Relaxed structures: P63/mmc AgAlO2(10-10) on P-4m2 InGaSb2(112) [zincblende (110)]

3 cells of AgAlO2(10-10) on 2 of InGaSb2(112), with [1-210] along [11-1]; the film is strained by +4.1% and +2.9% in the plane and −1.5% along its normal. The learned potential PET-MAD placed the film on the substrate, for up to three pairs of terminations. DFT then relaxed up to 6 Å on each side of the interface, with the rest of the substrate held and the rest of the film rigid, and the same atoms of each slab alone.

The interface (48 Ag, 48 Al, 20 Ga, 20 In, 96 O and 40 Sb atoms), relaxed in r2SCAN+rVV10:
272
Lattice="0 8.9621 0 -12.5714 0 0 0 0 56" pbc="T T F"
Sb -11.076 8.559 7.433
Sb -4.79 8.559 7.433
Sb -11.293 4.318 7.584
Sb -5.007 4.318 7.584
In -9.893 1.993 8.276
In -3.607 1.993 8.276
Ga -9.869 6.405 8.34
Ga -3.583 6.405 8.34
In -12.491 8.692 9.909
In -6.205 8.692 9.909
Ga -12.532 4.2 9.957
Ga -6.246 4.2 9.957
Sb -7.804 6.367 9.963
Sb -1.518 6.367 9.963
Sb -7.814 2.045 10.119
Sb -1.528 2.045 10.119
Ga -9.428 1.987 12.248
Ga -3.143 1.987 12.248
Sb -11 4.149 12.171
Sb -4.714 4.149 12.171
In -9.428 6.468 12.248
In -3.143 6.468 12.248
Sb -11 8.787 12.326
Sb -4.714 8.787 12.326
Sb -7.857 1.944 14.411
Sb -1.571 1.944 14.411
In -6.286 4.263 14.489
In 0 4.263 14.489
Ga -6.286 8.745 14.489
Ga 0 8.745 14.489
Sb -7.857 6.583 14.566
Sb -1.571 6.583 14.566
In -9.428 2.059 16.729
In -3.143 2.059 16.729
Ga -9.428 6.54 16.729
Ga -3.143 6.54 16.729
Sb -11 8.702 16.651
Sb -4.714 8.702 16.651
Sb -11 4.378 16.806
Sb -4.714 4.378 16.806
Sb -7.857 6.498 18.892
Sb -1.571 6.498 18.892
Sb -7.857 2.174 19.047
Sb -1.571 2.174 19.047
Ga -6.286 4.336 18.969
Ga 0 4.336 18.969
In -6.286 8.817 18.969
In 0 8.817 18.969
Sb -11 4.294 21.132
Sb -4.714 4.294 21.132
Ga -9.428 2.132 21.209
Ga -3.143 2.132 21.209
In -9.428 6.613 21.209
In -3.143 6.613 21.209
Sb -11 8.932 21.287
Sb -4.714 8.932 21.287
Sb -7.981 2.05 23.439
In -6.353 4.304 23.401
Ga -12.567 8.929 23.439
Ga -6.32 8.939 23.41
Sb -1.662 2.059 23.457
In -12.566 4.312 23.461
Sb -7.777 6.714 23.493
Sb -1.492 6.699 23.457
Ga -3.382 6.634 25.304
Sb -10.884 8.761 25.542
Sb -4.741 8.871 25.548
Sb -4.788 4.447 25.704
Sb -10.871 4.565 25.709
Ga -9.254 6.661 25.691
In -9.392 2.176 25.935
In -3.065 2.194 25.976
Sb -1.942 6.475 27.492
In -0.121 8.557 27.625
Ga -12.541 4.768 27.743
In -6.393 8.628 27.782
Sb -0.9 2.271 27.947
Ga -6.312 4.708 27.873
Sb -7.601 2.273 28.11
Sb -8.241 6.538 28.189
Ag -3.03 2.124 29.287
Ag -2.776 8.202 29.414
Ag -2.827 4.943 29.509
O -5.219 5.021 29.483
O -12.015 5.081 29.512
O -12.072 2.138 29.632
O -12.042 8.144 29.574
O -5.099 8.159 29.56
O -5.042 2.104 29.725
Ag -8.711 2.187 30.53
Al -11.616 3.6 30.647
Al -11.637 6.62 30.58
Al -5.607 6.607 30.587
Al -11.629 0.655 30.652
Al -5.582 0.665 30.705
Al -5.625 3.551 30.688
Ag -8.62 5.117 31.277
Ag -8.614 8.119 31.313
O -10.672 2.121 31.527
O -10.711 5.121 31.461
O -6.528 5.114 31.462
O -10.689 8.097 31.484
O -6.529 8.092 31.462
O -6.56 2.11 31.555
Ag -2.325 6.601 31.934
Ag -2.322 0.643 31.951
Ag -2.326 3.583 31.968
O -0.135 0.625 32.143
O -0.135 3.632 32.132
O -4.518 6.595 32.077
O -0.14 6.605 32.086
O -4.516 0.597 32.189
O -4.524 3.643 32.161
Al -11.728 2.125 33.049
Al -11.754 5.114 33.031
Al -5.486 5.111 33.034
Al -11.746 8.099 33.034
Al -5.488 8.092 33.044
Al -5.526 2.121 33.07
Ag -8.626 0.653 33.769
O -10.805 3.624 33.849
Ag -8.625 3.597 33.755
O -10.819 6.603 33.838
Ag -8.624 6.6 33.795
O -6.424 6.603 33.831
O -10.804 0.626 33.855
O -6.447 0.615 33.858
O -6.445 3.628 33.853
Ag -2.337 8.094 34.549
O -4.5 2.126 34.633
Ag -2.34 2.12 34.557
O -0.18 2.126 34.623
O -4.492 5.117 34.624
Ag -2.34 5.111 34.55
O -0.187 5.114 34.618
O -4.49 8.09 34.629
O -0.184 8.095 34.618
Al -11.77 0.629 35.454
Al -5.484 0.632 35.455
Al -11.77 3.616 35.454
Al -5.484 3.619 35.455
Al -11.77 6.604 35.454
Al -5.484 6.607 35.455
O -10.798 2.126 36.275
Ag -8.625 2.116 36.282
O -6.454 2.125 36.275
O -10.798 5.113 36.275
Ag -8.625 5.103 36.282
O -6.454 5.113 36.275
O -10.798 8.101 36.275
Ag -8.625 8.09 36.282
O -6.454 8.1 36.275
O -4.514 0.636 37.083
Ag -2.341 0.624 37.076
O -0.169 0.629 37.083
O -4.514 3.623 37.083
Ag -2.341 3.611 37.076
O -0.169 3.616 37.083
O -4.514 6.61 37.083
Ag -2.341 6.598 37.076
O -0.169 6.603 37.083
Al -11.77 2.123 37.902
Al -5.484 2.126 37.902
Al -11.77 5.11 37.902
Al -5.484 5.113 37.902
Al -11.77 8.098 37.902
Al -5.484 8.1 37.902
O -10.798 0.632 38.722
Ag -8.625 0.622 38.729
O -6.454 0.632 38.722
O -10.798 3.619 38.722
Ag -8.625 3.609 38.729
O -6.454 3.619 38.722
O -10.798 6.607 38.722
Ag -8.625 6.597 38.729
O -6.454 6.606 38.722
O -4.514 2.129 39.53
Ag -2.341 2.117 39.523
O -0.169 2.122 39.53
O -4.514 5.117 39.53
Ag -2.341 5.104 39.523
O -0.169 5.11 39.53
O -4.514 8.104 39.53
Ag -2.341 8.092 39.523
O -0.169 8.097 39.53
Al -11.77 0.629 40.349
Al -5.484 0.632 40.349
Al -11.77 3.616 40.349
Al -5.484 3.619 40.349
Al -11.77 6.604 40.349
Al -5.484 6.607 40.349
O -10.798 2.126 41.169
Ag -8.625 2.116 41.176
O -6.454 2.125 41.169
O -10.798 5.113 41.169
Ag -8.625 5.103 41.176
O -6.454 5.113 41.169
O -10.798 8.101 41.169
Ag -8.625 8.09 41.176
O -6.454 8.1 41.169
O -4.514 0.636 41.977
Ag -2.341 0.624 41.97
O -0.169 0.629 41.977
O -4.514 3.623 41.977
Ag -2.341 3.611 41.97
O -0.169 3.616 41.977
O -4.514 6.61 41.977
Ag -2.341 6.598 41.97
O -0.169 6.603 41.977
Al -11.77 2.123 42.796
Al -5.484 2.126 42.796
Al -11.77 5.11 42.796
Al -5.484 5.113 42.796
Al -11.77 8.098 42.796
Al -5.484 8.1 42.796
O -10.814 0.629 43.606
Ag -8.625 0.625 43.626
O -6.437 0.631 43.607
O -10.814 3.616 43.606
Ag -8.625 3.612 43.626
O -6.437 3.619 43.607
O -10.814 6.604 43.606
Ag -8.625 6.599 43.626
O -6.437 6.606 43.607
O -4.494 2.125 44.434
Ag -2.34 2.119 44.447
O -0.189 2.124 44.434
O -4.494 5.113 44.434
Ag -2.34 5.106 44.447
O -0.189 5.111 44.434
O -4.494 8.1 44.434
Ag -2.34 8.093 44.447
O -0.189 8.098 44.434
Al -11.797 0.629 45.237
Al -5.455 0.632 45.239
Al -11.797 3.617 45.237
Al -5.455 3.62 45.239
Al -11.797 6.604 45.237
Al -5.455 6.607 45.239
O -10.787 2.123 45.974
O -6.466 2.126 45.976
O -10.787 5.11 45.974
O -6.466 5.114 45.976
O -10.787 8.098 45.974
O -6.466 8.101 45.976
Ag -8.625 2.118 46.071
Ag -8.625 5.106 46.071
Ag -8.625 8.093 46.071
Ag -2.338 0.625 46.932
Ag -2.338 3.612 46.932
Ag -2.338 6.6 46.932
O -4.544 0.63 46.967
O -0.135 0.63 46.966
O -4.544 3.617 46.967
O -0.135 3.617 46.966
O -4.544 6.605 46.967
O -0.135 6.605 46.966
Al -11.504 2.124 47.653
Al -5.745 2.129 47.653
Al -11.504 5.111 47.653
Al -5.745 5.116 47.653
Al -11.504 8.098 47.653
Al -5.745 8.104 47.653
O -10.755 0.629 48.442
O -6.495 0.635 48.441
O -10.755 3.616 48.442
O -6.495 3.622 48.441
O -10.755 6.604 48.442
O -6.495 6.609 48.441
Ag -8.624 0.629 48.59
Ag -8.624 3.617 48.59
Ag -8.624 6.604 48.59

The strained slab of P63/mmc AgAlO2(10-10) alone (48 Ag, 48 Al and 96 O atoms), relaxed in r2SCAN+rVV10:
192
Lattice="0 8.9621 0 -12.5714 0 0 0 0 32" pbc="T T F"
Ag -2.357 2.132 6.552
Ag -2.357 5.119 6.553
Ag -2.357 8.107 6.552
O -4.483 2.132 6.689
O -0.231 2.132 6.689
O -4.483 5.12 6.69
O -0.231 5.119 6.689
O -4.483 8.107 6.689
O -0.231 8.106 6.688
Al -12.05 0.638 7.481
Al -5.235 0.639 7.481
Al -12.05 3.625 7.481
Al -5.235 3.626 7.481
Al -12.05 6.613 7.481
Al -5.235 6.614 7.481
O -10.845 2.13 8.157
Ag -8.643 2.129 8.195
O -6.441 2.132 8.157
O -10.845 5.118 8.157
Ag -8.643 5.117 8.195
O -6.441 5.12 8.157
O -10.845 8.105 8.157
Ag -8.643 8.104 8.195
O -6.441 8.107 8.157
O -4.513 0.639 9.148
Ag -2.357 0.636 9.063
O -0.201 0.637 9.147
O -4.514 3.626 9.148
Ag -2.357 3.624 9.063
O -0.201 3.624 9.147
O -4.514 6.613 9.148
Ag -2.357 6.611 9.063
O -0.201 6.612 9.148
Al -11.757 2.131 9.889
Al -5.53 2.132 9.889
Al -11.757 5.118 9.889
Al -5.53 5.12 9.889
Al -11.757 8.105 9.889
Al -5.53 8.107 9.889
O -10.794 0.637 10.686
Ag -8.644 0.635 10.682
O -6.494 0.639 10.686
O -10.793 3.624 10.686
Ag -8.644 3.622 10.682
O -6.494 3.626 10.686
O -10.794 6.612 10.686
Ag -8.644 6.61 10.682
O -6.494 6.614 10.685
O -4.547 2.133 11.516
Ag -2.358 2.129 11.503
O -0.17 2.13 11.515
O -4.547 5.12 11.516
Ag -2.358 5.116 11.503
O -0.17 5.117 11.515
O -4.547 8.108 11.516
Ag -2.358 8.104 11.503
O -0.17 8.105 11.515
Al -11.787 0.637 12.329
Al -5.502 0.639 12.329
Al -11.787 3.624 12.329
Al -5.502 3.627 12.329
Al -11.787 6.611 12.329
Al -5.502 6.614 12.329
O -10.816 2.133 13.149
O -6.472 2.133 13.149
O -10.816 5.121 13.149
O -6.472 5.12 13.149
O -10.816 8.108 13.149
O -6.472 8.108 13.149
Ag -8.643 2.123 13.157
Ag -8.643 5.111 13.157
Ag -8.643 8.098 13.157
O -4.532 0.643 13.957
Ag -2.358 0.631 13.95
O -0.187 0.636 13.957
O -4.532 3.631 13.957
Ag -2.358 3.618 13.95
O -0.187 3.623 13.957
O -4.532 6.618 13.957
Ag -2.358 6.606 13.95
O -0.187 6.611 13.957
Al -11.787 2.13 14.776
Al -5.502 2.133 14.776
Al -11.787 5.118 14.776
Al -5.502 5.121 14.776
Al -11.787 8.105 14.776
Al -5.502 8.108 14.776
O -10.816 0.64 15.597
Ag -8.643 0.63 15.604
O -6.472 0.639 15.596
O -10.816 3.627 15.597
Ag -8.643 3.617 15.604
O -6.472 3.627 15.596
O -10.816 6.614 15.597
Ag -8.643 6.604 15.604
O -6.472 6.614 15.596
O -4.532 2.137 16.405
Ag -2.358 2.125 16.398
O -0.187 2.13 16.404
O -4.532 5.124 16.405
Ag -2.358 5.112 16.398
O -0.187 5.117 16.404
O -4.532 8.112 16.405
Ag -2.358 8.1 16.398
O -0.187 8.105 16.404
Al -11.787 0.637 17.223
Al -5.502 0.639 17.224
Al -11.787 3.624 17.223
Al -5.502 3.627 17.224
Al -11.787 6.611 17.223
Al -5.502 6.614 17.224
O -10.816 2.133 18.044
O -6.472 2.133 18.043
O -10.816 5.121 18.044
O -6.472 5.12 18.043
O -10.816 8.108 18.044
O -6.472 8.108 18.043
Ag -8.643 2.123 18.051
Ag -8.643 5.111 18.051
Ag -8.643 8.098 18.051
Ag -2.358 0.631 18.845
Ag -2.358 3.618 18.845
Ag -2.358 6.606 18.845
O -4.532 0.643 18.852
O -0.187 0.636 18.851
O -4.532 3.631 18.852
O -0.187 3.623 18.851
O -4.532 6.618 18.852
O -0.187 6.611 18.851
Al -11.787 2.13 19.67
Al -5.502 2.133 19.671
Al -11.787 5.118 19.67
Al -5.502 5.121 19.671
Al -11.787 8.105 19.67
Al -5.502 8.108 19.671
O -10.832 0.637 20.48
Ag -8.642 0.632 20.501
O -6.455 0.639 20.482
O -10.832 3.624 20.48
Ag -8.642 3.62 20.501
O -6.455 3.626 20.482
O -10.832 6.611 20.48
Ag -8.642 6.607 20.501
O -6.455 6.614 20.482
O -4.512 2.133 21.308
Ag -2.357 2.126 21.322
O -0.207 2.131 21.308
O -4.512 5.12 21.308
Ag -2.357 5.114 21.322
O -0.207 5.119 21.308
O -4.512 8.108 21.308
Ag -2.357 8.101 21.322
O -0.207 8.106 21.308
Al -11.815 0.637 22.112
Al -5.473 0.64 22.113
Al -11.815 3.624 22.112
Al -5.473 3.627 22.113
Al -11.815 6.612 22.112
Al -5.473 6.615 22.113
O -10.804 2.131 22.849
O -10.804 5.118 22.849
O -10.804 8.105 22.849
Ag -8.643 2.126 22.945
O -6.483 2.134 22.851
Ag -8.643 5.113 22.945
O -6.483 5.121 22.851
Ag -8.643 8.101 22.945
O -6.483 8.109 22.851
O -4.561 0.638 23.841
Ag -2.356 0.633 23.807
O -0.153 0.637 23.84
O -4.561 3.625 23.841
Ag -2.356 3.62 23.807
O -0.153 3.625 23.84
O -4.561 6.612 23.841
Ag -2.356 6.607 23.807
O -0.153 6.612 23.84
Al -11.522 2.131 24.527
Al -5.762 2.137 24.528
Al -11.522 5.119 24.527
Al -5.762 5.124 24.528
Al -11.522 8.106 24.527
Al -5.762 8.111 24.528
O -10.772 0.637 25.316
O -6.512 0.642 25.316
O -10.772 3.624 25.316
O -6.512 3.63 25.316
O -10.772 6.611 25.316
O -6.512 6.617 25.316
Ag -8.642 0.637 25.465
Ag -8.642 3.624 25.465
Ag -8.642 6.612 25.465
